Relaxed structures from a DFT study of these cases:
- tricarbonyl(trimethylenemethane)ruthenium adsorbed on a full inhibitor layer of 3-hexyne (bound by hexyne → C6H9* + ½ H2; 3.3 per nm²) on bare Mo(110)
- the reaction Ru(tmm)(CO)3 → Ru(tmm)(CO)2* + CO* (Ru(tmm)(CO)3 = tricarbonyl(trimethylenemethane)ruthenium) at a full inhibitor layer of 3-hexyne (bound by hexyne → C6H9* + ½ H2; 3.3 per nm²) on bare Mo(110)
- the reaction Ru(tmm)(CO)3 → C7H5O3Ru* + H* (by C-H scission; Ru(tmm)(CO)3 = tricarbonyl(trimethylenemethane)ruthenium) at a full inhibitor layer of 3-hexyne (bound by hexyne → C6H9* + ½ H2; 3.3 per nm²) on bare Mo(110)
- tricarbonyl(trimethylenemethane)ruthenium adsorbed on a full inhibitor layer of 3-hexyne (bound by hexyne → C6H9* + ½ H2; 3.3 per nm²), less one molecule per cell, on bare Mo(110)
- the reaction Ru(tmm)(CO)3 → C7H5O3Ru* + H* (by C-H scission; Ru(tmm)(CO)3 = tricarbonyl(trimethylenemethane)ruthenium) at a full inhibitor layer of 3-hexyne (bound by hexyne → C6H9* + ½ H2; 3.3 per nm²), less one molecule per cell, on bare Mo(110)

They can include metastable forms and reference structures, such as a clean host or a free molecule. Learned potentials proposed many of the starting structures, and made any amorphous part.

A slab (C37H51Mo88O3Ru), relaxed in r2SCAN+rVV10 with the first 44 atoms held:
180
Lattice="12.9631 0 0 -6.1003 11.8623 0 0 0 30" pbc="T T F"
Mo 6.482 0 6
Mo 9.15 0.539 6
Mo 11.819 1.078 6
Mo 1.525 1.618 6
Mo 4.194 2.157 6
Mo 6.863 2.696 6
Mo 9.532 3.235 6
Mo -0.762 3.774 6
Mo 1.906 4.314 6
Mo 4.575 4.853 6
Mo 7.244 5.392 6
Mo -3.05 5.931 6
Mo -0.381 6.47 6
Mo 2.288 7.01 6
Mo 4.957 7.549 6
Mo 7.625 8.088 6
Mo -2.669 8.627 6
Mo 0 9.166 6
Mo 2.669 9.706 6
Mo 5.338 10.245 6
Mo -4.957 10.784 6
Mo -2.288 11.323 6
Mo 0 0 8.223
Mo 2.669 0.539 8.223
Mo 5.338 1.078 8.223
Mo 8.007 1.618 8.223
Mo 10.676 2.157 8.223
Mo 0.381 2.696 8.223
Mo 3.05 3.235 8.223
Mo 5.719 3.774 8.223
Mo 8.388 4.314 8.223
Mo -1.906 4.853 8.223
Mo 0.763 5.392 8.223
Mo 3.431 5.931 8.223
Mo 6.1 6.47 8.223
Mo 8.769 7.01 8.223
Mo -1.525 7.549 8.223
Mo 1.144 8.088 8.223
Mo 3.813 8.627 8.223
Mo 6.482 9.166 8.223
Mo -3.813 9.706 8.223
Mo -1.144 10.245 8.223
Mo 1.525 10.784 8.223
Mo 4.194 11.323 8.223
Mo 4.18 2.172 10.441
Mo 6.866 2.698 10.424
Mo -0.381 6.458 10.43
Mo 7.632 8.052 10.408
Mo -2.698 8.637 10.386
Mo 0.046 9.199 10.431
Mo -2.29 11.356 10.436
Mo 6.5 0.023 10.469
Mo 9.171 0.528 10.5
Mo 11.831 1.06 10.483
Mo 1.509 1.605 10.483
Mo 9.512 3.223 10.461
Mo -0.777 3.747 10.49
Mo 1.921 4.314 10.453
Mo 4.575 4.867 10.468
Mo 7.241 5.407 10.463
Mo 9.916 5.923 10.473
Mo 2.261 7.017 10.471
Mo 4.945 7.539 10.473
Mo 2.69 9.71 10.482
Mo 5.351 10.245 10.492
Mo -4.958 10.765 10.453
Mo -1.508 7.698 12.468
Mo -3.87 9.694 12.51
Mo -1.251 10.196 12.521
Mo 5.393 1.185 12.62
Mo 0.444 2.754 12.602
Mo 5.725 3.757 12.622
Mo 8.399 4.236 12.626
Mo 3.496 5.942 12.65
Mo 6.161 6.435 12.64
Mo 8.833 6.968 12.632
Mo 6.482 9.113 12.577
Mo 2.742 0.534 12.676
Mo 8.063 1.591 12.711
Mo 3.078 3.255 12.669
Mo 0.629 5.529 12.698
Mo 1.198 8.151 12.652
Mo 3.788 8.622 12.672
Mo 4.172 11.235 12.697
Mo 10.732 2.128 12.778
Mo -1.985 4.801 12.76
Mo 1.391 10.806 12.843
Mo 6.796 11.852 12.784
H 1.411 3.96 13.624
C -0.94 6.322 14.029
C -1.768 11.696 14.047
C -2.356 6.56 14.066
C -0.344 11.521 14.098
C 8.993 2.764 14.238
C 5.154 5.28 14.177
C 4.915 9.665 14.223
C -0.644 1.516 14.252
C 3.948 4.513 14.333
C 6.022 10.535 14.309
H 0.231 2.28 14.38
C 10.027 3.704 14.388
C 0.373 6.645 14.605
H 0.533 7.763 14.642
H 2.423 0.411 14.838
H 6.308 6.981 14.805
H -4.611 9.162 14.779
H 8.751 7.279 14.892
H 3.834 7.95 14.924
C 8.176 1.823 14.955
C 0.536 10.844 15
H -5.266 11.479 15.15
H 6.358 2.963 15.244
C -3.277 6.782 15.235
C -2.703 11.848 15.216
C 5.793 6.095 15.274
H 8.729 1.019 15.426
H 2.281 3.747 15.352
C 4.326 8.856 15.357
H -0.8 9.221 15.388
H 10.343 0.068 15.507
C 3.299 4.096 15.477
C 6.986 10.704 15.457
H 1.319 11.45 15.452
H 7.549 4.889 15.581
H 9.337 5.823 15.594
H 2.466 9.849 15.601
H -2.981 10.869 15.615
C 12.028 1.375 15.666
C 7.791 9.444 15.695
C 6.969 2.218 15.758
H -1.453 3.363 15.816
C 10.636 4 15.763
H -1.892 4.994 15.78
H 6.35 1.345 15.94
H 4.237 1.836 15.862
C 0.84 6.094 15.936
H 5.007 6.547 15.88
H 7.173 8.578 15.943
C -0.073 9.827 15.929
H 0.608 5.03 16.018
H 1.92 6.213 16.047
H 5.139 8.461 15.962
H -2.487 8.601 16.124
C 10.914 0.654 16.22
C 6.818 5.435 16.175
C 3.278 9.51 16.234
C 3.865 0.922 16.313
H 0.989 2.117 16.296
C -2.705 7.572 16.4
H 0.664 9.156 16.371
H -4.45 9.569 16.497
C 0.011 1.806 16.659
H 7.246 2.631 16.738
H -1.776 7.111 16.741
H 7.337 6.195 16.767
H 0.355 6.61 16.775
H -0.601 10.315 16.76
H 3.665 10.357 16.795
H 4.659 0.466 16.905
H 10.3 1.172 16.945
C 3.794 4.107 16.891
H 6.358 4.735 16.868
H 2.892 8.778 16.949
H 3.046 1.174 16.987
H 9.288 2.848 17.038
H 4.718 3.539 17.03
C 9.816 3.798 17.033
H 9.074 4.582 17.185
H 3.998 5.125 17.238
H -3.408 7.583 17.237
Ru 6.412 11.592 17.407
H -0.342 2.407 17.491
H 3.044 3.681 17.558
H 10.485 3.817 17.899
C 5.79 9.893 17.975
C -4.828 11.269 18.175
O 5.513 8.872 18.422
O -3.808 11.106 18.673
C 11.814 0.583 18.987
O 11.341 1.089 19.898

A slab (C37H51Mo88O3Ru), relaxed in r2SCAN+rVV10 with the first 44 atoms held:
180
Lattice="12.9631 0 0 -6.1003 11.8623 0 0 0 30" pbc="T T F"
Mo 6.482 0 6
Mo 9.15 0.539 6
Mo 11.819 1.078 6
Mo 1.525 1.618 6
Mo 4.194 2.157 6
Mo 6.863 2.696 6
Mo 9.532 3.235 6
Mo -0.762 3.774 6
Mo 1.906 4.314 6
Mo 4.575 4.853 6
Mo 7.244 5.392 6
Mo -3.05 5.931 6
Mo -0.381 6.47 6
Mo 2.288 7.01 6
Mo 4.957 7.549 6
Mo 7.625 8.088 6
Mo -2.669 8.627 6
Mo 0 9.166 6
Mo 2.669 9.706 6
Mo 5.338 10.245 6
Mo -4.957 10.784 6
Mo -2.288 11.323 6
Mo 0 0 8.223
Mo 2.669 0.539 8.223
Mo 5.338 1.078 8.223
Mo 8.007 1.618 8.223
Mo 10.676 2.157 8.223
Mo 0.381 2.696 8.223
Mo 3.05 3.235 8.223
Mo 5.719 3.774 8.223
Mo 8.388 4.314 8.223
Mo -1.906 4.853 8.223
Mo 0.763 5.392 8.223
Mo 3.431 5.931 8.223
Mo 6.1 6.47 8.223
Mo 8.769 7.01 8.223
Mo -1.525 7.549 8.223
Mo 1.144 8.088 8.223
Mo 3.813 8.627 8.223
Mo 6.482 9.166 8.223
Mo -3.813 9.706 8.223
Mo -1.144 10.245 8.223
Mo 1.525 10.784 8.223
Mo 4.194 11.323 8.223
Mo 4.192 2.172 10.447
Mo 6.878 2.699 10.402
Mo 1.901 4.318 10.433
Mo -0.383 6.459 10.435
Mo 7.637 8.057 10.408
Mo -2.696 8.645 10.388
Mo 0.044 9.198 10.436
Mo -2.293 11.359 10.449
Mo 6.497 0.02 10.47
Mo 9.174 0.525 10.495
Mo 11.837 1.061 10.481
Mo 1.509 1.612 10.499
Mo 9.518 3.229 10.452
Mo -0.774 3.75 10.49
Mo 4.562 4.856 10.465
Mo 7.24 5.411 10.457
Mo -3.044 5.926 10.47
Mo 2.258 7.01 10.472
Mo 4.943 7.542 10.467
Mo 2.688 9.712 10.48
Mo 5.351 10.246 10.489
Mo -4.958 10.767 10.452
Mo -1.526 7.705 12.477
Mo -3.865 9.715 12.529
Mo -1.26 10.2 12.538
Mo 5.384 1.173 12.634
Mo 0.423 2.75 12.63
Mo 5.745 3.767 12.591
Mo 8.409 4.237 12.619
Mo 3.497 5.932 12.626
Mo 6.151 6.448 12.626
Mo 8.819 6.976 12.633
Mo 1.203 8.142 12.638
Mo 6.489 9.103 12.575
Mo 2.744 0.506 12.69
Mo 8.052 1.591 12.672
Mo 3.04 3.224 12.726
Mo 0.632 5.508 12.719
Mo 3.799 8.63 12.674
Mo 4.181 11.234 12.693
Mo 10.736 2.128 12.764
Mo -1.981 4.808 12.758
Mo 1.393 10.799 12.844
Mo 6.815 11.848 12.788
H 1.435 3.952 13.666
C -0.958 6.345 14.027
C 4.243 4.299 14.139
C -2.386 6.543 14.066
C -0.336 11.473 14.108
C -1.745 11.732 14.141
C 8.998 2.744 14.207
C 5.132 5.385 14.203
C 4.943 9.665 14.216
C -0.681 1.487 14.266
C 6.061 10.519 14.307
H 0.183 2.252 14.43
C 10.024 3.693 14.369
C 0.356 6.662 14.596
H 0.552 7.78 14.554
H 3.847 7.935 14.847
H -4.479 9.248 14.831
C 8.185 1.788 14.902
H 8.727 7.309 14.866
C 3.618 3.3 14.951
C 0.568 10.792 14.992
H 4.279 2.464 15.138
H 6.446 3.009 15.193
C -3.34 6.75 15.219
H -5.264 11.524 15.183
H 2.617 0.408 15.298
H 6.186 6.896 15.258
C 4.338 8.828 15.317
H -0.768 9.149 15.322
H 8.724 0.971 15.358
H 4.175 11.794 15.412
H 9.21 5.793 15.529
C 5.58 6.011 15.509
C 7.01 10.714 15.464
H 1.312 11.412 15.49
C -2.53 11.736 15.454
H 2.494 9.839 15.581
H 6.279 1.348 15.749
C 11.91 1.308 15.66
C 6.967 2.183 15.674
C 10.621 3.994 15.745
C 7.856 9.486 15.716
H -2.812 10.7 15.658
H -1.438 3.398 15.797
H 1.77 3.99 15.841
H -1.957 5.007 15.77
H 5.14 8.396 15.907
H 7.262 8.589 15.909
C 0.004 9.697 15.865
H 7.276 4.783 16.009
C 0.751 6.253 15.997
H 4.688 6.39 16.018
C 10.803 0.533 16.146
C 2.755 3.644 16.134
H 1.836 6.262 16.123
H 0.384 5.252 16.224
H -2.461 8.487 16.192
H 0.764 8.987 16.181
C 3.279 9.44 16.21
H 0.789 2.107 16.418
C -2.776 7.473 16.433
C 6.379 5.175 16.487
H -4.435 9.627 16.56
C 4.222 0.45 16.714
H 4.32 1.53 16.689
C -0.19 1.754 16.715
H 7.211 2.494 16.699
H 0.323 6.935 16.741
H 2.628 2.771 16.776
H 3.211 4.43 16.752
H -1.907 6.934 16.816
H -0.452 10.086 16.781
H 3.661 10.238 16.841
H 5.214 0.041 16.88
H 10.147 1.01 16.863
H 5.802 4.332 16.867
H 2.862 8.665 16.859
H 9.323 2.778 17.015
C 9.796 3.756 17.003
H 9.006 4.498 17.13
H -3.522 7.524 17.229
H 6.675 5.796 17.337
Ru 6.284 11.517 17.4
H -0.618 2.32 17.536
H 3.612 0.195 17.578
H 10.445 3.83 17.88
C 5.766 9.763 17.912
O 5.557 8.72 18.347
C -5.029 11.287 18.333
C 11.525 0.412 18.949
O -4.098 11.173 18.995
O 10.949 0.841 19.839

A slab (C31H42Mo88O3Ru), relaxed in r2SCAN+rVV10 with the first 44 atoms held:
165
Lattice="12.9631 0 0 -6.1003 11.8623 0 0 0 27.5" pbc="T T F"
Mo 6.482 0 6
Mo 9.15 0.539 6
Mo 11.819 1.078 6
Mo 1.525 1.618 6
Mo 4.194 2.157 6
Mo 6.863 2.696 6
Mo 9.532 3.235 6
Mo -0.762 3.774 6
Mo 1.906 4.314 6
Mo 4.575 4.853 6
Mo 7.244 5.392 6
Mo -3.05 5.931 6
Mo -0.381 6.47 6
Mo 2.288 7.01 6
Mo 4.957 7.549 6
Mo 7.625 8.088 6
Mo -2.669 8.627 6
Mo 0 9.166 6
Mo 2.669 9.706 6
Mo 5.338 10.245 6
Mo -4.957 10.784 6
Mo -2.288 11.323 6
Mo 0 0 8.223
Mo 2.669 0.539 8.223
Mo 5.338 1.078 8.223
Mo 8.007 1.618 8.223
Mo 10.676 2.157 8.223
Mo 0.381 2.696 8.223
Mo 3.05 3.235 8.223
Mo 5.719 3.774 8.223
Mo 8.388 4.314 8.223
Mo -1.906 4.853 8.223
Mo 0.763 5.392 8.223
Mo 3.431 5.931 8.223
Mo 6.1 6.47 8.223
Mo 8.769 7.01 8.223
Mo -1.525 7.549 8.223
Mo 1.144 8.088 8.223
Mo 3.813 8.627 8.223
Mo 6.482 9.166 8.223
Mo -3.813 9.706 8.223
Mo -1.144 10.245 8.223
Mo 1.525 10.784 8.223
Mo 4.194 11.323 8.223
Mo 9.137 0.531 10.429
Mo 11.83 1.07 10.406
Mo 6.846 2.691 10.43
Mo 1.904 4.326 10.44
Mo 2.267 7.001 10.443
Mo 7.64 8.078 10.431
Mo -2.672 8.664 10.41
Mo 0.033 9.201 10.429
Mo 2.687 9.688 10.409
Mo 1.527 1.632 10.478
Mo 4.189 2.147 10.473
Mo 9.528 3.229 10.479
Mo -0.746 3.77 10.464
Mo 4.563 4.844 10.474
Mo 7.243 5.393 10.47
Mo -3.049 5.932 10.485
Mo -0.381 6.46 10.461
Mo 4.958 7.533 10.464
Mo 5.355 10.241 10.463
Mo -4.966 10.812 10.475
Mo -2.298 11.358 10.502
Mo 0.37 11.86 10.481
Mo -1.538 7.685 12.508
Mo 10.716 2.154 12.587
Mo 0.365 2.706 12.587
Mo 5.74 3.739 12.635
Mo 3.461 5.936 12.613
Mo 6.16 6.455 12.631
Mo 8.833 6.939 12.646
Mo 1.238 8.132 12.603
Mo 3.826 8.608 12.624
Mo 6.448 9.136 12.618
Mo -3.892 9.658 12.559
Mo 1.566 10.734 12.636
Mo 4.219 11.287 12.57
Mo 0.034 0.025 12.681
Mo 8.001 1.615 12.678
Mo 3.006 3.212 12.681
Mo 8.406 4.223 12.668
Mo 0.657 5.513 12.727
Mo 2.702 0.531 12.759
Mo 5.397 1.064 12.769
Mo -1.947 4.822 12.782
Mo -1.202 10.215 12.756
C 9.172 2.635 14.148
C 4.151 4.365 14.089
C -0.924 6.336 14.06
C -2.353 6.504 14.134
C 5.096 5.408 14.166
C 4.792 9.696 14.187
C 5.569 10.891 14.199
C 0.15 11.512 14.16
C 10.171 3.61 14.334
C -2.479 9.858 14.331
H 0.436 7.932 14.477
C 0.374 6.792 14.586
O 1.291 10.991 14.59
O -3.597 9.394 14.67
C 8.505 1.622 14.899
C 3.433 3.425 14.893
H 9.108 0.735 15.085
H 2.392 1.53 15.082
H 8.844 7.295 15.089
H 12.604 0.644 15.202
H 4.063 2.601 15.195
C 6.41 11.428 15.156
H -4.307 11.671 15.152
H 6.184 6.883 15.274
H 3.534 8.311 15.256
C 2.578 0.511 15.396
H 1.62 4.417 15.402
C -3.241 6.676 15.35
Ru -1.47 11.31 15.392
C 5.553 6.004 15.485
C 4.251 9.119 15.49
H -0.51 2.587 15.618
H 9.303 5.709 15.624
H 6.695 2.525 15.653
C 10.667 3.778 15.773
C 2.405 3.853 15.899
H -1.73 4.703 15.868
H 7.198 4.667 15.871
C 7.527 1.915 16
H 4.669 6.392 16.005
C 0.803 6.564 16.026
H 5.081 8.622 16
H 7.388 9.715 16.044
H 2.613 10.423 16.041
H 1.89 6.594 16.127
H 11.031 1.675 16.163
C 11.549 2.632 16.236
H -2.014 8.203 16.295
C 6.894 10.644 16.34
H 7.114 0.984 16.388
H 1.941 2.996 16.392
H 9.802 3.851 16.442
C 6.318 5.055 16.389
H 0.452 5.604 16.402
C 3.576 10.111 16.43
C -0.291 10.307 16.435
C -2.556 7.297 16.562
H 4.183 11.006 16.572
C 3.215 0.276 16.673
H 4.529 2.034 16.726
H 5.699 4.206 16.683
H 2.834 4.487 16.688
H 0.39 7.344 16.669
H 8.008 2.441 16.836
H -3.576 10.074 16.776
H -5.383 11.226 16.947
C 4.39 1.008 17.025
H -1.844 6.593 16.995
H 6.052 10.375 16.983
C -2.829 10.781 17.091
O 0.35 9.719 17.188
H -1.104 2.779 17.274
H 6.647 5.567 17.296
H -3.292 7.551 17.329
H 3.413 9.65 17.407
H 4.902 0.718 17.935
H -2.298 10.553 18.008

A slab (C31H42Mo88O3Ru), relaxed in r2SCAN+rVV10 with the first 44 atoms held:
165
Lattice="12.9631 0 0 -6.1003 11.8623 0 0 0 27.5" pbc="T T F"
Mo 6.482 0 6
Mo 9.15 0.539 6
Mo 11.819 1.078 6
Mo 1.525 1.618 6
Mo 4.194 2.157 6
Mo 6.863 2.696 6
Mo 9.532 3.235 6
Mo -0.762 3.774 6
Mo 1.906 4.314 6
Mo 4.575 4.853 6
Mo 7.244 5.392 6
Mo -3.05 5.931 6
Mo -0.381 6.47 6
Mo 2.288 7.01 6
Mo 4.957 7.549 6
Mo 7.625 8.088 6
Mo -2.669 8.627 6
Mo 0 9.166 6
Mo 2.669 9.706 6
Mo 5.338 10.245 6
Mo -4.957 10.784 6
Mo -2.288 11.323 6
Mo 0 0 8.223
Mo 2.669 0.539 8.223
Mo 5.338 1.078 8.223
Mo 8.007 1.618 8.223
Mo 10.676 2.157 8.223
Mo 0.381 2.696 8.223
Mo 3.05 3.235 8.223
Mo 5.719 3.774 8.223
Mo 8.388 4.314 8.223
Mo -1.906 4.853 8.223
Mo 0.763 5.392 8.223
Mo 3.431 5.931 8.223
Mo 6.1 6.47 8.223
Mo 8.769 7.01 8.223
Mo -1.525 7.549 8.223
Mo 1.144 8.088 8.223
Mo 3.813 8.627 8.223
Mo 6.482 9.166 8.223
Mo -3.813 9.706 8.223
Mo -1.144 10.245 8.223
Mo 1.525 10.784 8.223
Mo 4.194 11.323 8.223
Mo 9.138 0.531 10.427
Mo 11.829 1.07 10.405
Mo 6.846 2.691 10.431
Mo 1.903 4.326 10.439
Mo 2.267 7.001 10.442
Mo 7.639 8.079 10.432
Mo -2.673 8.665 10.41
Mo 0.033 9.2 10.428
Mo 2.687 9.688 10.408
Mo 1.527 1.632 10.478
Mo 4.189 2.147 10.473
Mo 9.529 3.229 10.478
Mo -0.746 3.769 10.463
Mo 4.563 4.844 10.473
Mo 7.243 5.394 10.47
Mo -3.049 5.932 10.484
Mo -0.382 6.461 10.461
Mo 4.958 7.533 10.464
Mo 5.355 10.241 10.463
Mo -4.966 10.812 10.476
Mo -2.298 11.358 10.501
Mo 0.37 11.861 10.48
Mo -1.538 7.686 12.506
Mo 10.716 2.153 12.586
Mo 0.365 2.706 12.586
Mo 5.739 3.743 12.636
Mo 3.461 5.936 12.611
Mo 6.159 6.456 12.632
Mo 8.833 6.939 12.647
Mo 1.238 8.133 12.601
Mo 3.826 8.608 12.624
Mo 6.447 9.135 12.62
Mo -3.89 9.658 12.558
Mo 1.567 10.734 12.631
Mo 4.218 11.289 12.568
Mo 0.034 0.023 12.683
Mo 8 1.617 12.678
Mo 3.007 3.211 12.681
Mo 8.405 4.225 12.667
Mo 0.658 5.513 12.726
Mo 2.704 0.532 12.759
Mo 5.396 1.065 12.766
Mo -1.946 4.822 12.78
Mo -1.199 10.216 12.756
C 9.173 2.638 14.147
C 4.147 4.368 14.089
C -0.922 6.336 14.059
C -2.352 6.504 14.133
C 5.092 5.411 14.168
C 4.784 9.701 14.189
C 5.569 10.889 14.197
C 0.155 11.516 14.158
C 10.173 3.611 14.332
C -2.474 9.852 14.329
H 0.437 7.933 14.476
C 0.376 6.792 14.584
O 1.298 10.995 14.585
O -3.593 9.388 14.669
C 8.502 1.63 14.899
C 3.431 3.425 14.892
H 9.1 0.741 15.089
H 2.401 1.524 15.079
H 8.847 7.293 15.092
C 6.42 11.421 15.148
H -4.298 11.665 15.149
H 12.615 0.637 15.202
H 4.065 2.604 15.197
H 6.163 6.891 15.289
H 3.501 8.343 15.262
C 2.586 0.506 15.395
H 1.61 4.404 15.399
C -3.238 6.675 15.351
Ru -1.465 11.305 15.389
C 5.531 6.011 15.493
C 4.235 9.135 15.493
H -0.507 2.584 15.609
H 6.704 2.559 15.646
H 9.308 5.706 15.625
C 10.672 3.775 15.771
C 2.399 3.846 15.897
H -1.726 4.7 15.868
H 7.182 4.692 15.918
C 7.522 1.932 15.996
H 4.639 6.399 15.998
C 0.808 6.563 16.023
H 5.056 8.621 16.002
H 7.414 9.708 16.02
H 2.637 10.49 16.04
H 1.896 6.587 16.121
H 11.034 1.671 16.153
C 11.554 2.627 16.229
H -2.01 8.202 16.294
C 6.909 10.628 16.325
H 7.09 1.007 16.376
H 1.941 2.985 16.389
H 9.808 3.847 16.442
C 6.284 5.067 16.412
H 0.453 5.604 16.399
C 3.584 10.141 16.436
C -0.281 10.304 16.43
C -2.551 7.296 16.562
H 4.22 11.013 16.594
C 3.222 0.272 16.672
H 4.536 2.03 16.723
H 5.667 4.208 16.685
H 2.823 4.483 16.686
H 0.401 7.344 16.667
H 8.008 2.445 16.838
H -3.567 10.069 16.777
H -5.376 11.21 16.941
C 4.398 1.004 17.021
H -1.836 6.593 16.993
H 6.068 10.341 16.962
C -2.819 10.777 17.09
O 0.362 9.716 17.182
H -1.098 2.77 17.268
H 6.581 5.579 17.331
H -3.285 7.548 17.331
H 3.394 9.676 17.406
H 4.912 0.714 17.931
H -2.287 10.55 18.007

A slab (C24H36Mo88), relaxed in r2SCAN+rVV10 with the first 44 atoms held:
148
Lattice="12.9631 0 0 -6.1003 11.8623 0 0 0 25" pbc="T T F"
Mo 6.482 0 6
Mo 9.15 0.539 6
Mo 11.819 1.078 6
Mo 1.525 1.618 6
Mo 4.194 2.157 6
Mo 6.863 2.696 6
Mo 9.532 3.235 6
Mo -0.762 3.774 6
Mo 1.906 4.314 6
Mo 4.575 4.853 6
Mo 7.244 5.392 6
Mo -3.05 5.931 6
Mo -0.381 6.47 6
Mo 2.288 7.01 6
Mo 4.957 7.549 6
Mo 7.625 8.088 6
Mo -2.669 8.627 6
Mo 0 9.166 6
Mo 2.669 9.706 6
Mo 5.338 10.245 6
Mo -4.957 10.784 6
Mo -2.288 11.323 6
Mo 0 0 8.223
Mo 2.669 0.539 8.223
Mo 5.338 1.078 8.223
Mo 8.007 1.618 8.223
Mo 10.676 2.157 8.223
Mo 0.381 2.696 8.223
Mo 3.05 3.235 8.223
Mo 5.719 3.774 8.223
Mo 8.388 4.314 8.223
Mo -1.906 4.853 8.223
Mo 0.763 5.392 8.223
Mo 3.431 5.931 8.223
Mo 6.1 6.47 8.223
Mo 8.769 7.01 8.223
Mo -1.525 7.549 8.223
Mo 1.144 8.088 8.223
Mo 3.813 8.627 8.223
Mo 6.482 9.166 8.223
Mo -3.813 9.706 8.223
Mo -1.144 10.245 8.223
Mo 1.525 10.784 8.223
Mo 4.194 11.323 8.223
Mo 9.158 0.532 10.435
Mo 11.821 1.069 10.402
Mo 6.87 2.699 10.408
Mo 1.898 4.331 10.422
Mo 7.635 8.059 10.441
Mo -2.693 8.654 10.422
Mo 0.03 9.193 10.434
Mo -2.287 11.343 10.435
Mo 1.516 1.632 10.463
Mo 4.197 2.151 10.461
Mo 9.526 3.228 10.48
Mo -0.761 3.772 10.478
Mo 4.562 4.848 10.476
Mo 7.235 5.4 10.475
Mo 9.908 5.928 10.504
Mo -0.382 6.465 10.462
Mo 2.277 7.005 10.469
Mo 4.952 7.542 10.488
Mo 2.671 9.699 10.476
Mo 5.352 10.244 10.481
Mo -4.952 10.776 10.472
Mo 0.384 11.86 10.452
Mo -1.494 7.728 12.487
Mo -3.786 9.754 12.542
Mo 2.685 0.54 12.639
Mo 5.303 1.065 12.584
Mo 7.959 1.521 12.63
Mo 10.684 2.144 12.615
Mo 0.348 2.738 12.593
Mo 5.717 3.747 12.601
Mo 6.512 9.108 12.617
Mo -1.119 10.264 12.585
Mo 1.506 10.731 12.638
Mo 4.238 11.267 12.63
Mo 0.064 0.039 12.686
Mo 3.019 3.183 12.661
Mo 8.372 4.214 12.665
Mo 0.638 5.505 12.697
Mo 3.468 5.91 12.668
Mo 6.13 6.407 12.664
Mo 8.833 6.973 12.688
Mo 1.241 8.136 12.692
Mo 3.827 8.619 12.684
Mo -2.013 4.796 12.827
C -0.942 6.317 14.035
C 9.021 2.573 14.126
C -2.36 6.572 14.101
C 5.846 10.767 14.13
C 4.066 4.273 14.167
C 5.094 5.249 14.233
C 4.937 9.686 14.221
C 10.005 3.567 14.341
C 0.364 6.685 14.59
H 0.482 7.819 14.609
C 8.238 1.603 14.866
C 3.5 3.15 14.887
C 6.817 11.484 14.916
H 8.761 7.313 14.959
H 1.447 3.718 15.243
H 8.813 0.765 15.259
H 4.248 2.454 15.27
C -3.187 6.979 15.299
H -4.839 9.803 15.256
H 12.561 0.54 15.377
H 6.563 2.872 15.36
H 6.191 6.684 15.393
C 5.736 5.691 15.542
H 3.9 8.263 15.451
H -2.374 8.979 15.492
C 4.517 9.162 15.585
H -0.745 2.549 15.706
C 2.257 3.181 15.741
C 7.127 2.042 15.792
C 10.441 3.761 15.792
H 6.578 5.021 15.752
C -5.139 10.734 15.755
H 1.915 2.16 15.928
H -1.949 4.682 15.9
H 9.564 6.112 15.929
C 0.835 6.19 15.944
H 2.819 10.46 15.883
H -4.233 11.321 15.928
H 6.428 1.222 15.979
H 1.919 6.067 15.972
C -2.571 8.104 16.121
H 5.414 8.839 16.128
H 10.772 1.651 16.186
H 0.383 5.225 16.177
C 11.296 2.604 16.29
H 9.544 3.853 16.418
C 3.743 10.188 16.402
H -1.621 7.779 16.549
H 4.335 11.095 16.546
H 3.942 6.373 16.557
H 2.425 3.666 16.714
C 4.802 5.73 16.745
H 0.554 6.89 16.74
H 7.41 10.463 16.737
H 7.516 2.372 16.766
H -3.233 8.404 16.935
H 4.431 4.73 16.975
H -1.4 2.738 17.341
H 3.479 9.789 17.384
H 5.324 6.112 17.625
